Relaxed surfaces of Cd4TeSe2S (I-42m)

Miller indices refer to the conventional cell with roughly a = 6.2 Å, c = 12.4 Å. A slab's termination, or an adsorbate's site, needn't be the most stable one. Unless it was free, the lattice is the bulk crystal's, which may come from another functional.

A (103) slab (32 Cd, 8 S, 16 Se and 8 Te atoms), relaxed in r2SCAN+rVV10:
64
Lattice="6.1462 0 0 0 22.1357 0 0 0 27.9829" pbc="T T F"
S 5.915 3.224 7.147
Se 0.062 7.687 7.784
Cd 5.168 5.308 8.005
Se 3.143 18.789 7.98
Te 3.393 0.91 8.356
Te 0.134 11.844 8.505
Cd 1.486 2.944 8.826
Cd 1.55 17.201 8.928
Cd 4.897 9.453 9.06
Cd 1.858 20.955 9.069
Se 3.014 5.078 9.592
Cd 1.598 7.251 9.866
Cd 4.808 13.592 9.889
Se 5.824 16.091 10.096
Cd 4.528 18.523 10.217
S 2.988 9.318 10.647
S 6.116 20.433 10.65
Cd 4.651 0.504 10.787
Cd 1.507 11.363 10.925
Se 0.073 2.561 11.255
Se 2.92 13.557 11.61
Cd 4.477 4.504 11.686
Te 6.055 6.82 12.135
Cd 1.375 15.676 12.181
Te 2.989 17.919 12.464
Cd 4.372 8.957 12.781
Cd 1.266 20.148 12.835
Se 3.05 22.112 12.947
Se 6.029 11.045 13.034
Cd 1.613 2.182 13.312
Cd 4.631 13.206 13.702
S 3.012 4.259 13.808
S 6.085 15.243 14.175
Cd 1.558 6.296 14.281
Cd 4.686 17.32 14.671
Se 2.955 8.457 14.949
Se 6.123 19.526 15.035
Cd 4.339 21.49 15.148
Cd 1.299 10.545 15.202
Te 6.062 1.583 15.519
Cd 4.448 3.826 15.802
Te 2.982 12.682 15.848
Cd 1.404 14.998 16.297
Se 5.993 5.945 16.373
Se 3.146 16.941 16.728
Cd 4.581 8.139 17.058
Cd 1.578 18.998 17.196
S 6.061 10.184 17.335
S 3.043 21.205 17.333
Cd 1.455 0.979 17.765
Se 2.751 3.411 17.887
Cd 1.735 5.91 18.094
Cd 4.671 12.251 18.117
Se 6.087 14.424 18.391
Cd 1.824 10.049 18.923
Cd 4.931 20.682 18.914
Cd 4.624 2.301 19.055
Cd 4.56 16.558 19.157
Te 3.208 7.658 19.478
Te 0.32 18.592 19.627
Se 0.07 0.713 20.003
Cd 2.095 14.194 19.978
Se 3.135 11.815 20.199
S 2.841 16.278 20.835

A (001) slab (12 Cd, 3 S, 6 Se and 3 Te atoms), relaxed in r2SCAN+rVV10:
24
Lattice="6.1462 0 0 0 6.1462 0 0 0 32.7518" pbc="T T F"
Se 0 3.073 6.869
Cd 4.847 2.087 8.754
Cd 1.299 4.059 8.754
Te 0 0 10.171
S 3.073 3.073 10.273
Cd 1.653 1.582 11.797
Cd 4.493 4.565 11.797
Se 3.073 0 13.349
Se 0 3.073 13.272
Cd 4.74 1.448 14.823
Cd 1.406 4.699 14.823
S 0 0 16.376
Te 3.073 3.073 16.376
Cd 1.406 1.448 17.928
Cd 4.74 4.699 17.928
Se 3.073 0 19.403
Se 0 3.073 19.48
Cd 4.493 1.582 20.955
Cd 1.653 4.565 20.955
S 3.073 3.073 22.479
Te 0 0 22.581
Cd 1.299 2.087 23.998
Cd 4.847 4.059 23.998
Se 0 3.073 25.883

A (110) slab (20 Cd, 5 S, 10 Se and 5 Te atoms), relaxed in r2SCAN+rVV10 with the first 16 atoms held:
40
Lattice="7.5094 0 0 -2.4789 7.0884 0 0 0 34.096" pbc="T T F"
Cd 3.78 2.647 13.55
Se 3.755 0 13.709
Se -1.239 3.544 13.709
Cd -1.215 6.191 13.868
S 0 0 15.882
Cd -0.099 2.54 15.882
Te 2.515 3.544 15.882
Cd 2.601 6.343 15.882
Cd -1.215 6.191 17.896
Se 3.755 0 18.055
Se -1.239 3.544 18.055
Cd 3.78 2.647 18.214
Te 0 0 20.228
Cd 0.085 2.799 20.228
S 2.515 3.544 20.228
Cd 2.417 6.084 20.228
Te 2.679 3.428 6.873
S -2.41 7.04 7.086
Cd 0.314 2.317 7.745
Cd 2.947 6.027 7.745
Cd -1.181 6.167 9.088
Se 3.758 0 9.424
Cd 3.738 2.676 9.354
Se -1.238 3.541 9.424
S 2.55 3.519 11.485
Te -2.434 7.057 11.498
Cd 0.116 2.772 11.585
Cd 2.452 6.064 11.585
Cd 3.815 2.622 22.201
Se -1.209 3.525 22.432
Se 1.304 7.066 22.432
Cd -1.206 6.185 22.535
Te 2.504 3.552 24.495
S -2.461 7.076 24.587
Cd -0.103 2.544 24.68
Cd 2.595 6.346 24.68
Cd -0.869 5.946 26.164
Cd 4.173 2.368 26.319
Se -1.097 3.478 26.928
Se 1.386 6.975 26.928

A (102) slab (32 Cd, 8 S, 16 Se and 8 Te atoms), relaxed in r2SCAN+rVV10 with the first 20 atoms held:
64
Lattice="6.1462 0 0 0 17.3526 0 0 0 29.7495" pbc="T T F"
Cd 4.722 6.426 11.714
Cd 4.497 10.736 11.687
Cd 1.424 4.408 13.725
Cd 1.649 8.719 13.697
Te 3.073 2.145 13.79
Se 3.073 6.484 13.79
S 3.073 10.822 13.79
Se 3.073 15.16 13.79
Cd 1.649 12.925 13.883
Cd 1.424 17.236 13.856
Cd 4.497 10.907 15.894
Cd 4.722 15.218 15.866
Se 0 4.307 15.959
Cd 4.497 6.383 16.025
Te 0 8.645 15.959
Se 0 12.983 15.959
S 0 17.321 15.959
Cd 4.722 2.072 16.052
Cd 1.649 4.365 18.035
Cd 1.424 0.054 18.063
Te 0.148 17.309 6.927
Se 0.184 4.318 7.109
Se 0.106 12.979 7.089
S 0.116 8.739 7.194
Cd 5.229 6.562 7.72
Cd 4.973 2.226 7.775
Cd 5.08 10.807 7.847
Cd 4.964 15.085 7.86
Cd 1.597 13.086 9.248
Cd 1.431 8.773 9.331
Cd 1.579 17.259 9.336
Cd 1.435 4.221 9.421
Se 3.066 2.119 9.522
Te 3.074 6.503 9.451
Se 3.052 10.867 9.469
S 3.065 15.172 9.474
Cd 4.764 2.204 11.58
S 0.033 4.326 11.584
Se 0.016 8.661 11.604
Te 0.017 13.004 11.598
Cd 4.503 15.278 11.585
Se 0.052 17.325 11.559
Se 3.09 2.13 18.145
S 3.106 6.464 18.165
Cd 1.691 8.586 18.169
Se 3.125 10.818 18.19
Cd 1.43 12.865 18.165
Te 3.09 15.139 18.151
Se 6.139 8.671 20.228
Te 0.001 4.288 20.298
Cd 4.509 6.569 20.328
S 6.138 12.971 20.275
Se 6.125 17.276 20.28
Cd 4.504 2.017 20.418
Cd 4.652 10.884 20.414
Cd 4.67 15.057 20.501
Cd 1.89 13.058 21.889
Cd 2.007 17.336 21.902
Cd 2.155 4.228 22.03
Cd 1.9 8.564 21.974
S 3.189 2.051 22.555
Se 3.257 6.473 22.64
Se 3.179 15.164 22.66
Te 3.221 10.834 22.823
